Relaxed structures from a DFT study of O on S's site in free-standing monolayer MoSSe (Janus 2H)

They can include metastable forms and reference structures, such as a clean host or a free molecule. Learned potentials proposed many of the starting structures, and made any amorphous part.

A slab (Mo36OS35Se36, charge +2), relaxed in r2SCAN+rVV10:
108
Lattice="19.4219 0 0 -9.7109 16.8198 0 0 0 19" pbc="T T F"
Se 0.001 1.869 7.786
Se 3.237 1.88 7.956
Se 6.474 1.871 7.992
Se 9.713 1.871 7.999
Se 12.952 1.871 7.994
Se 16.189 1.879 7.96
Se -1.626 4.665 7.959
Se 1.628 4.667 7.957
Se 4.862 4.676 7.99
Se 8.095 4.674 8.002
Se 11.33 4.673 8.003
Se 14.563 4.675 7.993
Se -3.238 7.472 7.993
Se 0 7.48 7.975
Se 3.239 7.474 7.991
Se 6.477 7.476 8.002
Se 9.712 7.476 8.007
Se 12.947 7.476 8.003
Se -4.858 10.277 7.999
Se -1.62 10.279 7.99
Se 1.621 10.28 7.99
Se 4.859 10.278 7.999
Se 8.094 10.277 8.003
Se 11.329 10.277 8.004
Se -6.476 13.083 7.994
Se -3.237 13.08 7.991
Se 0.001 13.082 7.99
Se 3.239 13.082 7.991
Se 6.479 13.082 7.994
Se 9.712 13.076 7.993
Se -8.101 15.882 7.96
Se -4.851 15.884 7.975
Se -1.617 15.886 7.99
Se 1.619 15.887 7.991
Se 4.855 15.884 7.977
Se 8.105 15.881 7.96
Mo 3.222 0.011 9.65
Mo 0.002 0.089 9.598
Mo -1.541 2.76 9.597
Mo 1.545 2.761 9.594
Mo 0.001 5.588 9.649
Mo 6.467 0 9.679
Mo 9.712 0 9.686
Mo 12.957 0 9.68
Mo 16.204 0.009 9.651
Mo 4.839 2.804 9.674
Mo 8.089 2.802 9.69
Mo 11.336 2.802 9.691
Mo 14.588 2.803 9.677
Mo -3.225 5.59 9.677
Mo 3.228 5.592 9.674
Mo 6.471 5.604 9.692
Mo 9.712 5.605 9.698
Mo 12.953 5.604 9.694
Mo -4.851 8.406 9.691
Mo -1.615 8.403 9.679
Mo 1.616 8.403 9.678
Mo 4.854 8.407 9.69
Mo 8.092 8.411 9.698
Mo 11.332 8.41 9.699
Mo -6.476 11.218 9.691
Mo -3.236 11.212 9.686
Mo 0.001 11.212 9.682
Mo 3.238 11.213 9.686
Mo 6.477 11.217 9.692
Mo 9.712 11.219 9.694
Mo -8.1 14.033 9.677
Mo -4.858 14.024 9.679
Mo -1.619 14.017 9.682
Mo 1.62 14.017 9.682
Mo 4.862 14.023 9.68
Mo 8.102 14.033 9.677
O 0.003 1.869 10.608
S 3.165 1.877 11.153
S 6.455 1.867 11.194
S 9.712 1.866 11.205
S 12.97 1.867 11.196
S 16.262 1.874 11.156
S -1.583 4.605 11.155
S 1.587 4.606 11.153
S 4.841 4.664 11.196
S 8.089 4.668 11.21
S 11.335 4.668 11.211
S 14.583 4.664 11.198
S -3.224 7.459 11.196
S 0.001 7.451 11.184
S 3.226 7.459 11.194
S 6.469 7.473 11.21
S 9.712 7.475 11.214
S 12.954 7.474 11.212
S -4.852 10.28 11.206
S -1.616 10.273 11.198
S 1.617 10.273 11.198
S 4.854 10.28 11.205
S 8.092 10.284 11.212
S 11.331 10.284 11.212
S -6.481 13.101 11.195
S -3.24 13.086 11.198
S 0 13.082 11.199
S 3.241 13.086 11.199
S 6.483 13.1 11.196
S 9.712 13.1 11.198
S -8.132 15.949 11.154
S -4.876 15.899 11.185
S -1.624 15.886 11.198
S 1.625 15.886 11.199
S 4.878 15.898 11.186
S 8.137 15.948 11.155

A slab (Mo36OS35Se36, charge +2, net moment 2 μB), relaxed in r2SCAN+rVV10:
108
Lattice="19.4219 0 0 -9.7109 16.8198 0 0 0 19" pbc="T T F"
Se -0.001 1.869 7.779
Se 16.186 1.879 7.949
Se -1.627 4.667 7.95
Se 3.237 1.881 7.953
Se 6.475 1.87 7.991
Se 9.71 1.872 7.999
Se 12.95 1.873 7.989
Se 1.629 4.664 7.952
Se 4.86 4.675 7.988
Se 8.095 4.675 8.003
Se 11.329 4.672 8.002
Se 14.558 4.676 7.986
Se -3.238 7.472 7.989
Se -0.002 7.478 7.973
Se 3.241 7.474 7.991
Se 6.478 7.474 8.003
Se 9.71 7.475 8.009
Se 12.947 7.477 8.002
Se -4.859 10.277 7.998
Se -1.618 10.28 7.991
Se 1.621 10.277 7.991
Se 4.857 10.277 8.001
Se 8.095 10.277 8.002
Se 11.33 10.275 8.003
Se -6.475 13.082 7.99
Se -3.237 13.079 7.992
Se -0.001 13.082 7.992
Se 3.239 13.081 7.991
Se 6.478 13.079 7.99
Se 9.71 13.075 7.988
Se -8.101 15.879 7.953
Se -4.854 15.883 7.972
Se -1.616 15.888 7.992
Se 1.619 15.884 7.991
Se 4.852 15.884 7.975
Se 8.104 15.881 7.951
Mo 3.219 0.012 9.645
Mo 16.206 0.009 9.644
Mo 0 0.09 9.588
Mo -1.545 2.76 9.585
Mo 1.538 2.756 9.59
Mo 0.004 5.585 9.644
Mo 9.715 0 9.686
Mo 12.954 0.003 9.677
Mo 4.843 2.803 9.672
Mo 8.086 2.806 9.691
Mo 11.335 2.8 9.69
Mo 14.587 2.805 9.669
Mo 3.228 5.594 9.672
Mo 6.467 5.601 9.693
Mo 9.715 5.605 9.699
Mo 12.95 5.605 9.691
Mo 16.193 5.588 9.669
Mo -4.849 8.406 9.69
Mo -1.617 8.403 9.677
Mo 1.613 8.398 9.677
Mo 4.857 8.403 9.691
Mo 8.09 8.413 9.699
Mo 11.331 8.408 9.699
Mo -6.477 11.218 9.691
Mo -3.238 11.21 9.686
Mo 0.004 11.21 9.683
Mo 3.235 11.215 9.687
Mo 6.478 11.215 9.691
Mo 9.713 11.219 9.692
Mo -8.1 14.028 9.672
Mo -4.859 14.025 9.677
Mo -1.622 14.02 9.684
Mo 1.621 14.015 9.683
Mo 4.864 14.023 9.678
Mo 8.1 14.033 9.671
Mo -3.248 16.817 9.678
O -0.004 1.869 10.611
S 3.162 1.877 11.154
S 6.454 1.864 11.2
S 9.709 1.867 11.211
S 12.973 1.87 11.199
S 16.263 1.874 11.153
S -1.585 4.603 11.152
S 1.586 4.599 11.155
S 4.836 4.662 11.201
S 8.09 4.67 11.217
S 11.337 4.665 11.217
S 14.581 4.662 11.199
S -0.003 7.446 11.186
S -3.223 7.454 11.199
S 3.227 7.459 11.2
S 6.47 7.47 11.218
S 9.709 7.475 11.221
S 12.957 7.474 11.216
S -4.856 10.279 11.211
S -1.615 10.273 11.204
S 1.618 10.268 11.205
S 4.851 10.28 11.21
S 8.094 10.287 11.218
S 11.332 10.282 11.216
S -6.481 13.103 11.2
S -3.241 13.084 11.204
S -0.002 13.082 11.205
S 3.245 13.09 11.205
S 6.486 13.099 11.2
S 9.709 13.102 11.201
S -8.136 15.945 11.153
S -4.883 15.899 11.188
S -1.623 15.89 11.204
S 1.628 15.884 11.204
S 4.879 15.901 11.185
S 8.138 15.951 11.154

A slab (Mo36OS35Se36, charge +1, net moment 1 μB), relaxed in r2SCAN+rVV10:
108
Lattice="19.4219 0 0 -9.7109 16.8198 0 0 0 19" pbc="T T F"
Se 0.002 1.867 7.783
Se 3.237 1.879 7.952
Se 6.473 1.871 7.989
Se 9.712 1.871 7.997
Se 12.952 1.871 7.99
Se 16.189 1.878 7.953
Se -1.626 4.664 7.952
Se 1.628 4.665 7.951
Se 4.862 4.675 7.986
Se 8.095 4.673 8.001
Se 11.329 4.673 8.001
Se 14.562 4.675 7.987
Se -3.238 7.472 7.989
Se 0 7.479 7.973
Se 3.239 7.473 7.989
Se 6.477 7.476 8.002
Se 9.712 7.476 8.007
Se 12.947 7.476 8.002
Se -4.858 10.277 7.998
Se -1.62 10.279 7.989
Se 1.621 10.279 7.99
Se 4.859 10.278 7.998
Se 8.094 10.277 8.003
Se 11.329 10.277 8.003
Se -6.477 13.081 7.991
Se -3.238 13.08 7.99
Se 0 13.082 7.989
Se 3.239 13.081 7.991
Se 6.478 13.082 7.992
Se 9.711 13.075 7.99
Se -8.101 15.88 7.954
Se -4.852 15.883 7.973
Se -1.618 15.886 7.989
Se 1.619 15.886 7.99
Se 4.855 15.883 7.975
Se 8.105 15.879 7.955
Mo 3.221 0.011 9.644
Mo 16.205 0.01 9.645
Mo 0.002 0.088 9.59
Mo -1.541 2.759 9.589
Mo 1.545 2.76 9.588
Mo 0.001 5.586 9.643
Mo 6.465 0.001 9.675
Mo 9.711 0 9.683
Mo 12.958 0.001 9.676
Mo 4.838 2.804 9.669
Mo 8.088 2.802 9.687
Mo 11.336 2.801 9.688
Mo 14.589 2.803 9.669
Mo -3.226 5.588 9.669
Mo 3.228 5.589 9.669
Mo 6.47 5.604 9.689
Mo 9.712 5.605 9.696
Mo 12.953 5.603 9.69
Mo -4.851 8.405 9.688
Mo -1.615 8.401 9.675
Mo 1.616 8.402 9.675
Mo 4.853 8.406 9.688
Mo 8.092 8.411 9.697
Mo 11.332 8.41 9.697
Mo -6.476 11.218 9.69
Mo -3.237 11.212 9.684
Mo 0 11.211 9.68
Mo 3.238 11.213 9.684
Mo 6.477 11.218 9.69
Mo 9.711 11.219 9.692
Mo -8.102 14.032 9.671
Mo -4.86 14.023 9.676
Mo -1.62 14.017 9.68
Mo 1.621 14.017 9.68
Mo 4.863 14.023 9.677
Mo 8.103 14.032 9.672
O 0.004 1.868 10.611
S 3.163 1.876 11.152
S 6.453 1.867 11.196
S 9.712 1.866 11.206
S 12.972 1.867 11.195
S 16.264 1.874 11.154
S -1.583 4.603 11.153
S 1.586 4.603 11.152
S 4.84 4.663 11.196
S 8.088 4.668 11.211
S 11.336 4.667 11.212
S 14.585 4.662 11.196
S 0 7.447 11.183
S -3.224 7.456 11.195
S 3.225 7.456 11.195
S 6.468 7.472 11.212
S 9.712 7.475 11.217
S 12.955 7.472 11.212
S -4.853 10.279 11.207
S -1.616 10.271 11.199
S 1.617 10.272 11.199
S 4.854 10.279 11.207
S 8.092 10.285 11.214
S 11.331 10.285 11.214
S -6.483 13.102 11.197
S -3.242 13.087 11.199
S 0 13.082 11.2
S 3.242 13.087 11.2
S 6.485 13.102 11.198
S 9.712 13.102 11.199
S -8.134 15.949 11.153
S -4.879 15.899 11.184
S -1.625 15.887 11.199
S 1.626 15.887 11.199
S 4.881 15.9 11.185
S 8.138 15.949 11.154

A slab (Mo36OS35Se36), relaxed in r2SCAN+rVV10:
108
Lattice="19.4219 0 0 -9.7109 16.8198 0 0 0 19" pbc="T T F"
Se 0.003 1.869 7.787
Se 16.19 1.88 7.947
Se -1.626 4.664 7.949
Se 8.107 15.881 7.949
Se 3.235 1.881 7.953
Se 6.471 1.871 7.989
Se 9.711 1.871 7.996
Se 12.953 1.872 7.986
Se 1.627 4.664 7.951
Se 4.86 4.674 7.984
Se 8.093 4.672 7.999
Se 11.329 4.672 7.997
Se 14.563 4.675 7.982
Se -3.238 7.471 7.987
Se 0 7.476 7.973
Se 3.238 7.471 7.988
Se 6.475 7.475 7.999
Se 9.711 7.475 8.001
Se 12.947 7.476 7.997
Se -4.858 10.278 7.996
Se -1.62 10.277 7.99
Se 1.62 10.277 7.99
Se 4.858 10.277 7.995
Se 8.093 10.277 7.998
Se 11.33 10.278 7.998
Se -6.478 13.083 7.989
Se -3.239 13.081 7.991
Se 0 13.082 7.99
Se 3.239 13.081 7.989
Se 6.48 13.083 7.986
Se 9.712 13.076 7.983
Se -8.101 15.883 7.952
Se -4.854 15.885 7.975
Se -1.619 15.887 7.991
Se 1.619 15.887 7.989
Se 4.856 15.884 7.971
Mo 3.219 0.012 9.645
Mo 16.207 0.011 9.64
Mo 0.002 0.088 9.587
Mo -1.542 2.759 9.585
Mo 1.543 2.76 9.589
Mo 0 5.584 9.642
Mo 6.464 0.003 9.676
Mo 9.712 0.001 9.681
Mo 12.96 0.003 9.672
Mo 4.836 2.806 9.668
Mo 8.087 2.802 9.686
Mo 11.337 2.802 9.683
Mo 14.59 2.805 9.664
Mo 3.229 5.587 9.667
Mo 6.47 5.604 9.686
Mo 9.712 5.605 9.69
Mo 12.953 5.604 9.683
Mo 16.194 5.587 9.665
Mo -4.852 8.404 9.684
Mo -1.616 8.399 9.674
Mo 1.616 8.4 9.674
Mo 4.852 8.405 9.685
Mo 8.092 8.41 9.69
Mo 11.331 8.41 9.69
Mo -6.477 11.219 9.685
Mo -3.238 11.212 9.682
Mo 0 11.21 9.679
Mo 3.239 11.213 9.681
Mo 6.477 11.218 9.684
Mo 9.711 11.218 9.685
Mo -4.863 14.023 9.676
Mo -1.621 14.018 9.68
Mo 1.621 14.018 9.678
Mo 4.865 14.023 9.672
Mo 8.106 14.032 9.665
Mo 11.317 14.032 9.667
O 0.001 1.869 10.626
S 3.161 1.877 11.16
S 6.451 1.87 11.2
S 9.713 1.868 11.205
S 12.974 1.87 11.195
S 16.264 1.874 11.156
S -1.586 4.601 11.157
S 1.584 4.601 11.159
S 4.84 4.663 11.2
S 8.088 4.668 11.21
S 11.336 4.668 11.209
S 14.584 4.662 11.197
S 0 7.444 11.185
S -3.226 7.453 11.197
S 3.226 7.455 11.198
S 6.469 7.472 11.21
S 9.712 7.475 11.213
S 12.954 7.472 11.209
S -4.855 10.278 11.206
S -1.617 10.269 11.2
S 1.618 10.271 11.199
S 4.855 10.279 11.205
S 8.092 10.285 11.21
S 11.329 10.284 11.21
S -6.487 13.102 11.199
S -3.243 13.086 11.201
S 0.001 13.082 11.2
S 3.245 13.088 11.198
S 6.487 13.102 11.196
S 9.71 13.1 11.199
S -8.136 15.949 11.158
S -4.882 15.901 11.188
S -1.625 15.889 11.2
S 1.628 15.889 11.198
S 4.885 15.901 11.182
S 8.139 15.949 11.157

A slab (Mo36OS35Se36, charge +1, net moment 1 μB), relaxed in HSE06:
108
Lattice="19.289 0 0 -9.6445 16.7047 0 0 0 19" pbc="T T F"
Se 0 1.856 7.798
Se 3.215 1.867 7.965
Se 6.43 1.859 7.993
Se 9.644 1.859 7.996
Se 12.859 1.859 7.989
Se 16.075 1.866 7.959
Se -1.616 4.635 7.96
Se 1.617 4.633 7.964
Se 4.829 4.644 7.992
Se 8.039 4.642 8.001
Se 11.25 4.642 8
Se 14.46 4.644 7.988
Se -3.218 7.423 7.99
Se 0 7.43 7.975
Se 3.218 7.424 7.991
Se 6.433 7.425 8.001
Se 9.645 7.424 8.005
Se 12.857 7.425 8
Se -4.825 10.207 7.997
Se -1.609 10.209 7.989
Se 1.609 10.209 7.989
Se 4.825 10.207 7.996
Se 8.039 10.205 8.001
Se 11.251 10.205 8.001
Se -6.431 12.991 7.992
Se -3.215 12.99 7.99
Se 0 12.992 7.988
Se 3.215 12.991 7.988
Se 6.432 12.99 7.99
Se 9.645 12.985 7.991
Se -8.046 15.772 7.965
Se -4.818 15.774 7.978
Se -1.606 15.778 7.99
Se 1.605 15.778 7.988
Se 4.817 15.774 7.974
Se 8.048 15.771 7.962
Mo 3.201 0.008 9.646
Mo 16.087 0.007 9.642
Mo 0 0.086 9.596
Mo -1.536 2.743 9.591
Mo 1.532 2.74 9.597
Mo 0 5.553 9.643
Mo 6.424 0 9.67
Mo 9.645 0.001 9.674
Mo 12.865 0.001 9.667
Mo 4.809 2.785 9.668
Mo 8.034 2.784 9.68
Mo 11.256 2.784 9.678
Mo 14.484 2.786 9.663
Mo 3.208 5.556 9.667
Mo 6.427 5.566 9.683
Mo 9.645 5.567 9.686
Mo 12.862 5.567 9.68
Mo 16.081 5.553 9.663
Mo -4.82 8.349 9.679
Mo -1.605 8.347 9.668
Mo 1.605 8.347 9.668
Mo 4.821 8.349 9.68
Mo 8.037 8.353 9.687
Mo 11.253 8.352 9.686
Mo -6.432 11.139 9.68
Mo -3.216 11.135 9.675
Mo 0 11.135 9.671
Mo 3.216 11.136 9.674
Mo 6.432 11.139 9.679
Mo 9.645 11.14 9.682
Mo -8.045 13.932 9.667
Mo -4.825 13.925 9.67
Mo -1.608 13.921 9.672
Mo 1.608 13.921 9.671
Mo 4.826 13.926 9.667
Mo 8.044 13.933 9.666
O 0 1.856 10.6
S 3.149 1.861 11.144
S 16.14 1.86 11.142
S -1.579 4.58 11.142
S 1.577 4.582 11.143
S -8.075 15.831 11.144
S 8.072 15.832 11.142
S 6.415 1.854 11.184
S 9.646 1.854 11.192
S 12.877 1.855 11.181
S 4.811 4.634 11.186
S 8.035 4.637 11.199
S 11.257 4.637 11.197
S 14.479 4.633 11.184
S -3.205 7.409 11.182
S -0.001 7.405 11.172
S 3.205 7.413 11.183
S 6.426 7.423 11.198
S 9.645 7.424 11.202
S 12.864 7.422 11.197
S -4.82 10.208 11.192
S -1.606 10.203 11.185
S 1.606 10.204 11.185
S 4.821 10.21 11.192
S 8.036 10.213 11.198
S 11.253 10.212 11.198
S -6.436 13.007 11.184
S -3.217 12.995 11.186
S 0.001 12.992 11.186
S 3.218 12.996 11.184
S 6.435 13.007 11.183
S 9.644 13.006 11.185
S -4.838 15.786 11.174
S -1.611 15.777 11.186
S 1.613 15.778 11.184
S 4.839 15.787 11.171

A slab (Mo36OS35Se36), relaxed in HSE06:
108
Lattice="19.289 0 0 -9.6445 16.7047 0 0 0 19" pbc="T T F"
Se 0.001 1.856 7.792
Se 3.212 1.868 7.952
Se 6.428 1.859 7.993
Se 9.645 1.859 8.004
Se 12.862 1.859 7.993
Se 16.078 1.867 7.952
Se -1.616 4.632 7.952
Se 1.616 4.632 7.952
Se 4.829 4.644 7.987
Se 8.039 4.641 8.006
Se 11.251 4.641 8.006
Se 14.461 4.644 7.987
Se -3.216 7.421 7.993
Se 0 7.427 7.978
Se 3.217 7.421 7.993
Se 6.432 7.425 8.006
Se 9.645 7.424 8.011
Se 12.858 7.425 8.006
Se -4.824 10.207 8.004
Se -1.608 10.208 7.999
Se 1.609 10.208 7.999
Se 4.825 10.207 8.004
Se 8.037 10.206 8.006
Se 11.252 10.206 8.006
Se -6.433 12.992 7.993
Se -3.215 12.991 7.999
Se 0 12.992 8.001
Se 3.216 12.992 7.999
Se 6.434 12.992 7.993
Se 9.645 12.985 7.987
Se -8.048 15.774 7.952
Se -4.82 15.775 7.978
Se -1.607 15.778 7.999
Se 1.607 15.778 7.999
Se 4.821 15.775 7.978
Se 8.049 15.773 7.952
Mo 3.196 0.012 9.636
Mo 16.095 0.011 9.637
Mo 0.001 0.086 9.581
Mo -1.533 2.741 9.58
Mo 1.533 2.741 9.582
Mo 0 5.545 9.637
Mo 6.419 0.004 9.672
Mo 9.645 0.002 9.683
Mo 12.871 0.003 9.672
Mo 4.802 2.788 9.661
Mo 8.031 2.784 9.684
Mo 11.259 2.784 9.684
Mo 14.489 2.787 9.661
Mo 3.208 5.548 9.661
Mo 16.082 5.549 9.661
Mo 6.426 5.566 9.684
Mo 9.645 5.567 9.691
Mo 12.864 5.566 9.684
Mo -4.819 8.347 9.684
Mo -1.605 8.341 9.673
Mo 1.605 8.341 9.672
Mo 4.819 8.347 9.684
Mo 8.036 8.353 9.691
Mo 11.253 8.353 9.691
Mo -6.432 11.142 9.684
Mo -3.216 11.135 9.683
Mo 0 11.133 9.681
Mo 3.217 11.136 9.682
Mo 6.433 11.142 9.684
Mo 9.644 11.141 9.684
Mo -4.83 13.928 9.672
Mo -1.61 13.922 9.681
Mo 1.61 13.922 9.681
Mo 4.831 13.928 9.672
Mo 8.051 13.937 9.661
Mo 11.239 13.937 9.661
O 0.001 1.856 10.61
S 3.138 1.864 11.144
S 16.152 1.863 11.144
S -1.575 4.57 11.144
S 1.575 4.57 11.145
S -8.081 15.84 11.144
S 8.083 15.84 11.144
S 6.404 1.858 11.188
S 9.645 1.856 11.199
S 12.886 1.858 11.188
S 4.805 4.63 11.187
S 8.031 4.637 11.203
S 11.259 4.637 11.203
S 14.485 4.63 11.187
S -3.203 7.401 11.188
S 0 7.391 11.175
S 3.204 7.401 11.188
S 6.424 7.42 11.203
S 9.645 7.424 11.208
S 12.866 7.421 11.203
S -4.822 10.208 11.199
S -1.606 10.198 11.193
S 1.607 10.198 11.192
S 4.823 10.208 11.198
S 8.037 10.215 11.203
S 11.252 10.216 11.203
S -6.444 13.014 11.188
S -3.223 12.998 11.193
S 0 12.992 11.195
S 3.224 12.998 11.192
S 6.445 13.014 11.188
S 9.645 13.013 11.187
S -4.851 15.793 11.175
S -1.617 15.781 11.192
S 1.617 15.781 11.192
S 4.852 15.793 11.175

A slab (Mo36OS35Se36, charge +2), relaxed in HSE06:
108
Lattice="19.289 0 0 -9.6445 16.7047 0 0 0 19" pbc="T T F"
Se 0.001 1.855 7.796
Se 3.215 1.868 7.97
Se 6.431 1.857 7.998
Se 9.644 1.859 8.001
Se 12.86 1.859 7.994
Se 16.075 1.865 7.96
Se -1.615 4.636 7.962
Se 1.618 4.631 7.968
Se 4.828 4.644 7.999
Se 8.04 4.643 8.008
Se 11.25 4.641 8.004
Se 14.458 4.645 7.992
Se -3.217 7.422 7.994
Se -0.001 7.429 7.979
Se 3.218 7.424 7.997
Se 6.433 7.424 8.008
Se 9.644 7.424 8.011
Se 12.857 7.426 8.004
Se -4.826 10.207 8.001
Se -1.609 10.21 7.992
Se 1.609 10.208 7.993
Se 4.825 10.207 8.001
Se 8.039 10.206 8.007
Se 11.252 10.205 8.007
Se -6.431 12.991 7.998
Se -3.215 12.99 7.993
Se -0.001 12.992 7.991
Se 3.216 12.991 7.992
Se 6.433 12.99 7.996
Se 9.644 12.984 7.997
Se -8.046 15.77 7.967
Se -4.819 15.774 7.983
Se -1.606 15.778 7.993
Se 1.606 15.776 7.991
Se 4.817 15.774 7.977
Se 8.049 15.772 7.965
Mo 16.087 0.006 9.646
Mo 0.004 0.087 9.598
Mo -1.537 2.745 9.592
Mo 1.529 2.736 9.601
Mo 0.002 5.552 9.647
Mo 3.199 0.01 9.651
Mo 9.647 0 9.679
Mo 12.864 0.001 9.671
Mo 4.812 2.784 9.675
Mo 8.033 2.785 9.687
Mo 11.256 2.782 9.684
Mo 14.488 2.785 9.667
Mo 16.081 5.55 9.668
Mo 3.205 5.558 9.674
Mo 6.425 5.564 9.691
Mo 9.648 5.567 9.693
Mo 12.861 5.568 9.686
Mo -4.818 8.349 9.684
Mo -1.606 8.349 9.672
Mo 1.603 8.344 9.673
Mo 4.823 8.35 9.687
Mo 8.035 8.355 9.694
Mo 11.253 8.35 9.693
Mo -6.432 11.141 9.686
Mo -3.215 11.134 9.679
Mo 0.002 11.136 9.675
Mo 3.214 11.138 9.679
Mo 6.431 11.137 9.686
Mo 9.647 11.14 9.689
Mo -4.823 13.926 9.676
Mo -1.609 13.922 9.676
Mo 1.607 13.919 9.674
Mo 4.828 13.927 9.672
Mo 8.043 13.936 9.672
Mo 11.243 13.93 9.673
Mo -3.222 16.702 9.676
O -0.001 1.856 10.596
S 3.147 1.862 11.144
S 16.143 1.861 11.142
S -1.579 4.578 11.142
S 1.576 4.579 11.142
S -8.077 15.832 11.144
S 8.074 15.834 11.141
S 6.415 1.852 11.186
S 9.646 1.852 11.194
S 12.879 1.854 11.181
S 4.809 4.633 11.188
S 8.036 4.637 11.201
S 11.258 4.635 11.2
S 14.48 4.632 11.183
S -3.203 7.409 11.182
S -0.002 7.404 11.173
S 3.204 7.413 11.184
S 6.426 7.423 11.202
S 9.645 7.424 11.204
S 12.866 7.422 11.2
S -4.819 10.208 11.194
S -1.605 10.205 11.186
S 1.605 10.205 11.186
S 4.819 10.211 11.194
S 8.036 10.214 11.201
S 11.254 10.212 11.201
S -6.435 13.008 11.185
S -3.215 12.995 11.187
S 0 12.992 11.187
S 3.217 12.997 11.185
S 6.436 13.008 11.183
S 9.644 13.007 11.187
S -4.839 15.786 11.176
S -1.61 15.776 11.187
S 1.613 15.776 11.185
S 4.839 15.788 11.172

A slab (Mo36OS35Se36, charge -1, net moment 1 μB), relaxed in r2SCAN+rVV10:
108
Lattice="19.4219 0 0 -9.7109 16.8198 0 0 0 19" pbc="T T F"
Se 0.001 1.868 7.778
Se 3.236 1.881 7.949
Se 16.185 1.879 7.946
Se -1.628 4.667 7.946
Se 1.628 4.667 7.948
Se -8.103 15.88 7.948
Se 8.102 15.878 7.947
Se 6.473 1.872 7.994
Se 9.711 1.871 8.006
Se 12.949 1.872 7.993
Se 4.863 4.676 7.987
Se 8.095 4.672 8.009
Se 11.328 4.673 8.009
Se 14.56 4.675 7.988
Se -3.239 7.472 7.993
Se 0 7.479 7.976
Se 3.24 7.473 7.993
Se 6.476 7.476 8.009
Se 9.711 7.474 8.015
Se 12.946 7.476 8.009
Se -4.857 10.277 8.005
Se -1.62 10.278 7.998
Se 1.62 10.279 7.998
Se 4.858 10.277 8.005
Se 8.093 10.275 8.009
Se 11.33 10.275 8.009
Se -6.477 13.081 7.993
Se -3.238 13.08 7.999
Se 0 13.082 7.999
Se 3.238 13.08 7.998
Se 6.477 13.08 7.992
Se 9.711 13.072 7.987
Se -4.853 15.884 7.977
Se -1.618 15.886 7.999
Se 1.618 15.887 7.998
Se 4.852 15.882 7.976
Mo 3.216 0.012 9.637
Mo 16.204 0.011 9.639
Mo 0 0.087 9.579
Mo -1.546 2.76 9.575
Mo 1.541 2.76 9.58
Mo -0.002 5.584 9.639
Mo 6.463 0.002 9.679
Mo 9.711 0.001 9.69
Mo 12.959 0.002 9.676
Mo 4.836 2.806 9.667
Mo 8.087 2.802 9.691
Mo 11.336 2.802 9.693
Mo 14.589 2.803 9.667
Mo -3.227 5.587 9.667
Mo 3.23 5.588 9.664
Mo 6.469 5.603 9.693
Mo 9.711 5.605 9.702
Mo 12.953 5.603 9.691
Mo -4.851 8.404 9.692
Mo -1.616 8.398 9.676
Mo 1.617 8.401 9.678
Mo 4.852 8.404 9.693
Mo 8.092 8.409 9.7
Mo 11.331 8.409 9.702
Mo -6.476 11.218 9.691
Mo -3.238 11.212 9.69
Mo 0 11.211 9.687
Mo 3.238 11.212 9.688
Mo 6.477 11.218 9.693
Mo 9.711 11.218 9.692
Mo -4.863 14.023 9.679
Mo -1.621 14.017 9.686
Mo 1.62 14.017 9.687
Mo 4.864 14.022 9.678
Mo 8.104 14.031 9.664
Mo 11.317 14.032 9.667
O -0.005 1.87 10.611
S 1.585 4.6 11.149
S 8.139 15.949 11.149
S -8.139 15.952 11.15
S 3.156 1.876 11.15
S 6.448 1.869 11.2
S 9.71 1.868 11.211
S 12.976 1.867 11.199
S 16.268 1.875 11.151
S -1.584 4.596 11.15
S 4.835 4.662 11.198
S 8.086 4.666 11.217
S 11.338 4.668 11.216
S 14.586 4.66 11.197
S -0.001 7.441 11.183
S -3.223 7.451 11.199
S 3.224 7.451 11.198
S 6.468 7.471 11.216
S 9.71 7.475 11.222
S 12.956 7.469 11.216
S -4.856 10.279 11.211
S -1.617 10.266 11.203
S 1.618 10.269 11.203
S 4.854 10.279 11.21
S 8.093 10.284 11.216
S 11.331 10.287 11.216
S -6.488 13.103 11.199
S -3.244 13.088 11.204
S -0.001 13.082 11.206
S 3.246 13.087 11.203
S 6.489 13.105 11.199
S 9.709 13.104 11.198
S -4.888 15.904 11.184
S -1.628 15.888 11.204
S 1.629 15.889 11.203
S 4.885 15.902 11.183
